Relaxed structures: P63/mmc Sr(0001) on Pmc21 AlGaN2(100) [wurtzite (11-20)]

7 cells of Sr(0001) on 4 of AlGaN2(100), with [1-540] along [010]; the film is strained by +3.9% and −3.9% in the plane and −0.2% along its normal. The learned potential PET-MAD placed the film on the substrate, for up to three pairs of terminations. DFT then relaxed up to 6 Å on each side of the interface, with the rest of the substrate held and the rest of the film rigid, and the same atoms of each slab alone.

The interface (Al48Ga48N96Sr28), relaxed in r2SCAN+rVV10:
220
Lattice="0 10.8702 0 -10.1755 -5.4351 0 0 0 43.2" pbc="T T F"
N -6.941 -3.591 6.628
N -9.486 -1.843 6.628
N -4.398 -1.843 6.628
N -6.941 1.844 6.628
N -1.853 1.844 6.628
N -9.486 3.592 6.628
N -4.398 3.591 6.628
N -1.853 7.279 6.628
Al -7.726 -1.994 6.843
Al -5.182 1.993 6.84
Al -0.094 1.993 6.84
Al -7.726 3.441 6.843
Al -2.639 3.441 6.843
Al -5.182 7.428 6.84
Al -0.094 7.428 6.84
Al -2.639 8.876 6.843
Ga -10.166 -0.901 8.145
Ga -5.078 -0.901 8.145
Ga -7.622 0.9 8.144
Ga -2.534 0.9 8.144
Ga -10.166 4.534 8.145
Ga -5.078 4.534 8.145
Ga -7.622 6.335 8.144
Ga -2.534 6.335 8.144
N -9.578 -4.498 8.196
N -7.035 -0.938 8.198
N -1.947 -0.938 8.198
N -9.578 0.937 8.196
N -4.49 0.937 8.196
N -7.035 4.497 8.198
N -1.947 4.497 8.198
N -4.49 6.372 8.196
Al -10.173 -3.616 9.786
N -6.981 -3.594 9.762
N -9.526 -1.842 9.762
Al -7.63 -1.82 9.787
N -4.438 -1.842 9.762
Al -10.173 1.819 9.786
N -6.981 1.842 9.762
Al -5.085 1.819 9.786
N -1.893 1.842 9.762
N -9.526 3.593 9.762
Al -7.63 3.615 9.787
N -4.438 3.593 9.762
Al -2.542 3.615 9.787
Al -5.085 7.254 9.786
N -1.893 7.277 9.762
Al -2.542 9.05 9.787
N -9.587 -4.495 11.339
Ga -10.172 -0.914 11.336
N -7.043 -0.941 11.34
Ga -5.084 -0.914 11.336
N -1.956 -0.941 11.34
N -9.587 0.94 11.339
Ga -7.629 0.913 11.336
N -4.5 0.94 11.339
Ga -2.541 0.913 11.336
Ga -10.172 4.521 11.336
N -7.043 4.494 11.34
Ga -5.084 4.521 11.336
N -1.956 4.494 11.34
Ga -7.629 6.348 11.336
Ga -2.541 6.348 11.336
N -4.5 6.375 11.339
N -6.976 -3.581 12.905
N -9.52 -1.854 12.905
N -4.433 -1.854 12.905
Al -7.632 -1.816 12.905
Al -5.088 1.816 12.905
Al 0 1.816 12.905
N -6.976 1.854 12.905
N -1.889 1.854 12.905
N -9.52 3.581 12.905
Al -7.632 3.619 12.905
N -4.433 3.581 12.905
Al -2.544 3.619 12.905
Al -5.088 7.251 12.905
N -1.889 7.289 12.905
Al 0 7.251 12.905
Al -2.544 9.054 12.905
N -9.595 -4.491 14.475
N -7.051 -0.944 14.475
Ga -5.09 -0.915 14.475
N -1.963 -0.944 14.475
N -9.595 0.944 14.475
Ga -7.634 0.915 14.475
N -4.507 0.944 14.475
Ga -2.546 0.915 14.475
N -7.051 4.491 14.475
Ga -5.09 4.52 14.475
N -1.963 4.491 14.475
Ga -0.002 4.52 14.475
Ga -7.634 6.35 14.475
N -4.507 6.379 14.475
Ga -2.546 6.35 14.475
Ga -0.002 9.955 14.475
N -6.976 -3.581 16.046
N -9.52 -1.854 16.046
N -4.433 -1.854 16.046
Al -7.632 -1.816 16.046
Al -5.088 1.816 16.046
Al 0 1.816 16.046
N -6.976 1.854 16.046
N -1.889 1.854 16.046
N -9.52 3.581 16.046
Al -7.632 3.619 16.046
N -4.433 3.581 16.046
Al -2.544 3.619 16.046
Al -5.088 7.251 16.046
N -1.889 7.289 16.046
Al 0 7.251 16.046
Al -2.544 9.054 16.046
N -9.595 -4.491 17.617
N -7.051 -0.944 17.617
Ga -5.09 -0.915 17.617
N -1.963 -0.944 17.617
N -9.595 0.944 17.617
Ga -7.634 0.915 17.617
N -4.507 0.944 17.617
Ga -2.546 0.915 17.617
N -7.051 4.491 17.617
Ga -5.09 4.52 17.617
N -1.963 4.491 17.617
Ga -0.002 4.52 17.617
Ga -7.634 6.35 17.617
N -4.507 6.379 17.617
Ga -2.546 6.35 17.617
Ga -0.002 9.955 17.617
N -6.984 -3.593 19.195
N -9.527 -1.847 19.194
Al -7.637 -1.826 19.184
N -4.44 -1.845 19.193
Al -5.076 1.814 19.184
N -1.893 1.846 19.196
Al -0.001 1.819 19.191
N -6.97 1.857 19.18
N -9.521 3.577 19.182
Al -7.631 3.623 19.191
N -4.426 3.581 19.171
Al -2.531 3.618 19.188
Al -0.011 7.247 19.183
Al -5.093 7.258 19.185
N -1.898 7.288 19.193
Al -2.55 9.057 19.196
N -9.593 0.944 20.748
Ga -7.639 0.906 20.711
N -4.497 0.936 20.743
Ga -5.091 4.533 20.7
N -1.953 4.506 20.742
Ga -0.006 9.963 20.723
N -9.597 -4.493 20.756
N -7.061 -0.949 20.75
Ga -5.101 -0.907 20.767
N -1.961 -0.945 20.77
Ga -2.534 0.916 20.79
N -7.046 4.487 20.765
Ga -0.001 4.517 20.784
Ga -7.637 6.346 20.788
N -4.512 6.39 20.753
Ga -2.556 6.356 20.777
Al -7.634 -1.867 22.33
Al -5.047 1.783 22.325
N -6.954 1.872 22.313
N -9.502 3.555 22.313
N -4.394 3.553 22.261
Al -2.499 3.637 22.33
Al -0.043 7.245 22.314
Al -5.089 7.302 22.333
N -1.909 7.319 22.346
Al -10.155 -3.619 22.361
N -6.969 -3.613 22.36
N -9.521 -1.855 22.362
N -4.45 -1.811 22.355
N -1.875 1.863 22.356
Al -7.614 3.64 22.373
Al -2.575 9.078 22.371
Ga -7.808 0.748 23.564
Ga -5.124 4.696 23.555
Ga -0.137 10.077 23.623
N -9.515 -4.575 23.84
N -7.043 -0.911 23.817
N -9.621 0.925 23.839
N -4.461 6.394 23.835
N -1.968 -0.896 23.906
N -4.528 0.996 23.924
N -6.933 4.419 23.947
N -1.973 4.533 23.856
Ga -5.119 -0.853 23.952
Ga -0.024 4.434 24.031
Ga -2.536 6.378 23.963
Ga -2.55 1.081 24.05
Ga -7.565 6.356 24.076
Sr -5.982 2.44 25.53
Sr -0.039 7.091 26.035
Sr -7.557 -1.454 26.072
Sr -2.268 3.768 26.095
Sr -5.079 6.67 26.132
Sr -9.808 -4.315 26.195
Sr -2.889 -1.011 26.162
Sr -10.06 -0.899 29.646
Sr -5.724 -0.098 29.597
Sr -8.628 3.073 29.571
Sr -4.344 3.797 29.708
Sr -2.771 7.599 29.672
Sr -1.425 0.679 29.825
Sr -7.213 6.923 29.787
Sr -7.802 -1.358 33.209
Sr -3.441 -0.582 33.209
Sr -6.348 2.524 33.209
Sr -1.987 3.301 33.209
Sr -9.256 5.63 33.209
Sr -4.895 6.406 33.209
Sr -0.534 7.183 33.209
Sr -10.108 -0.935 36.613
Sr -5.748 -0.159 36.613
Sr -1.387 0.618 36.613
Sr -8.655 2.947 36.613
Sr -4.294 3.724 36.613
Sr -7.201 6.829 36.613
Sr -2.84 7.606 36.613

The strained slab of P63/mmc Sr(0001) alone (Sr28), relaxed in r2SCAN+rVV10:
28
Lattice="0 10.8702 0 -10.1755 -5.4351 0 0 0 24" pbc="T T F"
Sr -7.81 -1.382 6.841
Sr -3.45 -0.607 6.842
Sr -6.357 2.499 6.841
Sr -1.996 3.276 6.843
Sr -9.264 5.606 6.84
Sr -4.903 6.381 6.839
Sr -0.543 7.159 6.844
Sr -10.129 -0.886 10.259
Sr -5.77 -0.107 10.259
Sr -1.409 0.668 10.257
Sr -8.677 2.999 10.258
Sr -4.317 3.774 10.258
Sr -7.222 6.881 10.258
Sr -2.863 7.656 10.258
Sr -7.822 -1.275 13.757
Sr -3.461 -0.498 13.757
Sr -6.368 2.608 13.757
Sr -2.007 3.384 13.757
Sr -9.276 5.713 13.757
Sr -4.915 6.49 13.757
Sr -0.554 7.266 13.757
Sr -10.128 -0.852 17.161
Sr -5.768 -0.075 17.161
Sr -1.407 0.701 17.161
Sr -8.675 3.031 17.161
Sr -4.314 3.807 17.161
Sr -7.221 6.913 17.161
Sr -2.86 7.689 17.161

The interface (Al48Ga48N96Sr28), relaxed in r2SCAN+rVV10:
220
Lattice="0 10.8702 0 -10.1755 -5.4351 0 0 0 43.2" pbc="T T F"
N -9.56 -4.488 6.607
N -7.017 -0.95 6.607
N -1.93 -0.95 6.607
N -9.56 0.947 6.607
N -4.472 0.947 6.607
N -7.017 4.485 6.607
N -1.93 4.485 6.607
N -4.472 6.382 6.607
Ga -5.208 -0.74 6.786
Ga -7.752 0.736 6.787
Ga -2.664 0.736 6.787
Ga -5.208 4.695 6.786
Ga -0.12 4.695 6.786
Ga -7.752 6.171 6.787
Ga -2.664 6.171 6.787
Ga -0.12 10.13 6.786
Al -10.172 -3.599 8.114
N -6.972 -3.59 8.139
N -9.519 -1.846 8.14
Al -7.631 -1.838 8.113
N -4.431 -1.847 8.14
Al -10.172 1.836 8.114
N -6.972 1.845 8.139
Al -5.084 1.836 8.114
N -1.884 1.845 8.139
N -9.519 3.589 8.14
Al -7.631 3.597 8.113
N -4.431 3.589 8.14
Al -2.543 3.597 8.113
Al -5.084 7.271 8.114
N -1.884 7.28 8.139
Al -2.543 9.032 8.113
N -9.597 -4.483 9.716
N -7.054 -0.954 9.716
N -1.966 -0.954 9.716
Ga -5.092 -0.907 9.74
Ga -7.635 0.906 9.74
Ga -2.547 0.906 9.74
N -9.597 0.953 9.716
N -4.509 0.953 9.716
N -7.054 4.481 9.716
Ga -5.092 4.528 9.74
N -1.966 4.481 9.716
Ga -0.004 4.528 9.74
Ga -7.635 6.341 9.74
Ga -2.547 6.341 9.74
N -4.509 6.388 9.716
Ga -0.004 9.963 9.74
N -6.981 -3.585 11.29
N -9.526 -1.85 11.29
N -4.438 -1.85 11.29
Al -7.634 -1.818 11.291
Al -5.09 1.818 11.291
Al -0.002 1.818 11.291
N -6.981 1.85 11.29
N -1.894 1.85 11.29
N -9.526 3.585 11.29
Al -7.634 3.617 11.291
N -4.438 3.585 11.29
Al -2.546 3.617 11.291
Al -5.09 7.253 11.291
N -1.894 7.285 11.29
Al -0.002 7.253 11.291
Al -2.546 9.052 11.291
N -9.595 -4.491 12.859
N -7.051 -0.944 12.859
Ga -5.09 -0.915 12.859
N -1.963 -0.944 12.859
N -9.595 0.944 12.859
Ga -7.634 0.915 12.859
N -4.507 0.944 12.859
Ga -2.546 0.915 12.859
N -7.051 4.491 12.859
Ga -5.09 4.52 12.859
N -1.963 4.491 12.859
Ga -0.002 4.52 12.859
Ga -7.634 6.35 12.859
N -4.507 6.379 12.859
Ga -2.546 6.35 12.859
Ga -0.002 9.955 12.859
N -6.976 -3.581 14.43
N -9.52 -1.854 14.43
N -4.433 -1.854 14.43
Al -7.632 -1.816 14.43
Al -5.088 1.816 14.43
Al 0 1.816 14.43
N -6.976 1.854 14.43
N -1.889 1.854 14.43
N -9.52 3.581 14.43
Al -7.632 3.619 14.43
N -4.433 3.581 14.43
Al -2.544 3.619 14.43
Al -5.088 7.251 14.43
N -1.889 7.289 14.43
Al 0 7.251 14.43
Al -2.544 9.054 14.43
N -9.595 -4.491 16
N -7.051 -0.944 16
Ga -5.09 -0.915 16
N -1.963 -0.944 16
N -9.595 0.944 16
Ga -7.634 0.915 16
N -4.507 0.944 16
Ga -2.546 0.915 16
N -7.051 4.491 16
Ga -5.09 4.52 16
N -1.963 4.491 16
Ga -0.002 4.52 16
Ga -7.634 6.35 16
N -4.507 6.379 16
Ga -2.546 6.35 16
Ga -0.002 9.955 16
N -6.976 -3.581 17.571
N -9.52 -1.854 17.571
N -4.433 -1.854 17.571
Al -7.632 -1.816 17.571
Al -5.088 1.816 17.571
Al 0 1.816 17.571
N -6.976 1.854 17.571
N -1.889 1.854 17.571
N -9.52 3.581 17.571
Al -7.632 3.619 17.571
N -4.433 3.581 17.571
Al -2.544 3.619 17.571
Al -5.088 7.251 17.571
N -1.889 7.289 17.571
Al 0 7.251 17.571
Al -2.544 9.054 17.571
N -9.594 -4.491 19.143
Ga -10.172 -0.915 19.136
N -7.046 -0.94 19.142
Ga -5.085 -0.917 19.15
N -1.963 -0.945 19.144
N -9.584 0.938 19.124
Ga -7.624 0.918 19.143
N -4.504 0.939 19.14
Ga -2.547 0.91 19.139
N -7.052 4.497 19.142
Ga -5.096 4.517 19.138
N -1.955 4.497 19.131
Ga -7.634 6.354 19.147
N -4.505 6.373 19.139
Ga -2.547 6.351 19.144
Ga -0.004 9.959 19.141
N -6.978 -3.586 20.722
N -9.517 -1.849 20.706
Al -7.621 -1.815 20.712
N -4.434 -1.85 20.724
Al -10.174 1.825 20.665
Al -5.082 1.811 20.712
N -1.9 1.842 20.712
Al -0.007 1.823 20.708
N -6.97 1.861 20.707
N -9.527 3.596 20.715
Al -7.636 3.626 20.715
N -4.436 3.586 20.708
Al -2.547 3.613 20.677
Al -5.087 7.255 20.698
N -1.89 7.274 20.719
Al -2.541 9.044 20.717
N -9.551 0.922 22.213
N -9.601 -4.463 22.295
N -1.947 -0.964 22.295
Ga -10.168 -0.92 22.279
N -7.03 -0.925 22.285
Ga -5.061 -0.934 22.348
Ga -7.594 0.932 22.303
N -4.5 0.92 22.289
Ga -2.545 0.874 22.302
N -7.058 4.521 22.287
Ga -5.116 4.523 22.283
N -1.954 4.508 22.251
Ga -10.17 4.561 22.308
Ga -7.653 6.369 22.324
N -4.5 6.364 22.277
Ga -2.537 6.36 22.34
Al -2.664 3.487 23.617
Al -0.011 7.408 23.573
Al -5.183 7.334 23.708
Al -7.702 -1.8 23.796
Al -5.118 1.834 23.826
N -1.897 1.859 23.82
Al -0.052 1.903 23.828
N -9.485 3.614 23.841
Al -7.636 3.596 23.839
N -4.459 3.582 23.822
N -7.006 -3.53 23.867
N -4.374 -1.908 23.878
N -9.555 -1.786 23.891
N -6.976 1.858 23.864
N -1.781 7.225 23.889
Al -2.509 8.956 23.856
Sr -0.608 5.002 25.716
Sr -2.411 1.29 26.116
Sr -4.932 4.388 26.066
Sr -7.823 -3.885 26.174
Sr -7.202 1.097 26.17
Sr -10.106 3.901 26.183
Sr -4.516 -1.739 26.316
Sr -0.449 2.47 29.585
Sr -3.359 5.663 29.598
Sr -9.273 0.929 29.715
Sr -4.809 1.681 29.653
Sr -7.698 4.711 29.657
Sr -6.387 -2.175 29.816
Sr -1.957 9.509 29.801
Sr -8.377 -3.443 33.192
Sr -6.923 0.439 33.192
Sr -2.562 1.216 33.192
Sr -9.831 3.545 33.192
Sr -5.47 4.321 33.192
Sr -1.109 5.098 33.192
Sr -4.016 8.204 33.192
Sr -6.322 -2.244 36.596
Sr -9.23 0.862 36.596
Sr -4.869 1.639 36.596
Sr -0.508 2.415 36.596
Sr -7.776 4.744 36.596
Sr -3.415 5.521 36.596
Sr -1.962 9.403 36.596
